Relaxed surfaces of TaNb3C4 (Pm-3m)

Miller indices refer to the conventional cell with roughly a = 4.5 Å. A slab's termination, or an adsorbate's site, needn't be the most stable one. Unless it was free, the lattice is the bulk crystal's, which may come from another functional.

A (100) slab (8 C, 6 Nb and 2 Ta atoms), relaxed in RPBE with the first 8 atoms held:
16
Lattice="4.5014 0 0 0 4.5014 0 0 0 21.652" pbc="T T F"
C 2.251 0 6.139
C 0 2.251 6.139
Ta 0 0 6.346
Nb 2.251 2.251 6.336
C 0 0 8.451
Nb 2.251 0 8.451
Nb 0 2.251 8.451
C 2.251 2.251 8.451
Ta 0 0 10.627
Nb 2.251 2.251 10.626
C 2.251 0 10.737
C 0 2.251 10.737
Nb 2.251 0 12.802
Nb 0 2.251 12.802
C 0 0 12.973
C 2.251 2.251 12.998

A (100) slab (8 C, 6 Nb and 2 Ta atoms), relaxed in RPBE with the first 8 atoms held:
16
Lattice="4.5014 0 0 0 4.5014 0 0 0 21.652" pbc="T T F"
C 2.251 2.251 6.14
C 0 0 6.167
Nb 2.251 0 6.338
Nb 0 2.251 6.338
Ta 0 0 8.451
C 2.251 0 8.451
C 0 2.251 8.451
Nb 2.251 2.251 8.451
Nb 2.251 0 10.624
Nb 0 2.251 10.624
C 0 0 10.735
C 2.251 2.251 10.749
Ta 0 0 12.8
Nb 2.251 2.251 12.808
C 2.251 0 12.999
C 0 2.251 12.999

A (100) slab with CO added as an adsorbate (17 C, 12 Nb, 1 O and 4 Ta atoms), relaxed in RPBE with the first 16 atoms held:
34
Lattice="4.5014 4.5014 0 -4.5014 4.5014 0 0 0 21.652" pbc="T T F"
C -2.251 2.251 6.14
C 2.251 2.251 6.14
C 0 0 6.167
C 0 4.501 6.167
Nb 0 2.251 6.338
Nb -2.251 4.501 6.338
Nb 2.251 4.501 6.338
Nb 0 6.752 6.338
Ta 0 0 8.451
Nb -2.251 2.251 8.451
C 0 2.251 8.451
Nb 2.251 2.251 8.451
C -2.251 4.501 8.451
Ta 0 4.501 8.451
C 2.251 4.501 8.451
C 0 6.752 8.451
Nb 0 2.17 10.644
Nb -2.331 4.501 10.644
Nb 2.331 4.501 10.644
Nb 0 6.832 10.644
C 0 0 10.669
C -2.251 2.251 10.744
C 2.251 2.25 10.744
C 0 4.502 10.719
Nb 2.251 2.25 12.802
Nb -2.25 2.251 12.802
Ta 0.001 4.501 12.77
Ta 0 0 12.907
C 0 2.269 12.983
C -2.232 4.501 12.983
C 2.232 4.501 12.983
C 0 6.733 12.983
C 4.5 4.5 15.099
O 4.5 4.5 16.253

A (100) slab with CO added as an adsorbate (17 C, 12 Nb, 1 O and 4 Ta atoms), relaxed in RPBE with the first 16 atoms held:
34
Lattice="4.5014 4.5014 0 -4.5014 4.5014 0 0 0 21.652" pbc="T T F"
C 0 2.251 6.139
C -2.251 4.501 6.139
C 2.251 4.501 6.139
C 0 6.752 6.139
Ta 0 0 6.346
Nb -2.251 2.251 6.336
Nb 2.251 2.251 6.336
Ta 0 4.501 6.346
C 0 0 8.451
C -2.251 2.251 8.451
Nb 0 2.251 8.451
C 2.251 2.251 8.451
Nb -2.251 4.501 8.451
C 0 4.501 8.451
Nb 2.251 4.501 8.451
Nb 0 6.752 8.451
Nb -2.251 2.251 10.542
Ta 0 0 10.65
Nb 2.251 2.251 10.623
Ta 0 4.502 10.65
C -0.005 2.251 10.736
C -2.251 4.496 10.736
C 2.251 4.506 10.736
C 0.005 6.752 10.736
Nb 0.068 2.251 12.816
Nb 2.251 4.433 12.816
Nb -2.251 4.57 12.816
Nb -0.068 6.752 12.816
C 0 0 12.982
C 2.251 2.251 13.006
C 0 4.502 12.982
C -2.251 2.251 13.678
C -2.252 2.251 15.008
O -2.251 2.252 16.192

A (100) slab with CO added as an adsorbate (17 C, 12 Nb, 1 O and 4 Ta atoms), relaxed in RPBE with the first 16 atoms held:
34
Lattice="4.5014 4.5014 0 -4.5014 4.5014 0 0 0 21.652" pbc="T T F"
C 0 2.251 6.139
C -2.251 4.501 6.139
C 2.251 4.501 6.139
C 0 6.752 6.139
Ta 0 0 6.346
Nb -2.251 2.251 6.336
Nb 2.251 2.251 6.336
Ta 0 4.501 6.346
C 0 0 8.451
C -2.251 2.251 8.451
Nb 0 2.251 8.451
C 2.251 2.251 8.451
Nb -2.251 4.501 8.451
C 0 4.501 8.451
Nb 2.251 4.501 8.451
Nb 0 6.752 8.451
Ta 0 0.061 10.643
Nb -2.173 2.251 10.648
Nb 2.173 2.251 10.648
Ta 0 4.439 10.643
C 0 2.25 10.677
C -2.251 4.501 10.737
C 2.251 4.501 10.737
C 0 6.751 10.723
Nb -2.254 4.501 12.801
Nb 2.253 4.501 12.801
Nb 0 6.75 12.776
Nb 0 2.253 12.92
C 0 4.519 12.965
C -2.232 6.752 12.98
C 2.232 6.752 12.98
C 0 8.985 12.961
C 0.004 2.251 15.139
O 0.007 2.247 16.292
